Relaxed surfaces of GeSe2 (P21/c)

Miller indices refer to the conventional cell with roughly a = 6.5 Å, b = 8.1 Å, c = 6.2 Å, beta = 105.0°. A slab's termination, or an adsorbate's site, needn't be the most stable one. Unless it was free, the lattice is the bulk crystal's, which may come from another functional.

A (100) slab (8 Ge and 16 Se atoms), relaxed in r2SCAN+rVV10:
24
Lattice="6.2795 0 0 0 8.4716 0 0 0 23.3972" pbc="T T F"
Se 2.254 1.111 6.897
Se 5.394 3.125 6.897
Se 2.213 5.166 7.053
Se 5.352 7.541 7.053
Ge 4.447 1.149 7.761
Ge 1.307 3.087 7.761
Ge 2.566 5.396 9.386
Ge 5.705 7.312 9.386
Se 4.796 0.92 10.103
Se 1.656 3.316 10.103
Se 4.771 5.321 10.23
Se 1.631 7.386 10.23
Se 0.959 1.085 13.167
Se 4.099 3.151 13.167
Se 0.934 5.156 13.294
Se 4.074 7.552 13.294
Ge 3.164 1.16 14.012
Ge 0.024 3.076 14.012
Ge 1.283 5.385 15.636
Ge 4.423 7.322 15.636
Se 3.517 0.931 16.344
Se 0.377 3.305 16.344
Se 3.475 5.346 16.501
Se 0.336 7.361 16.501
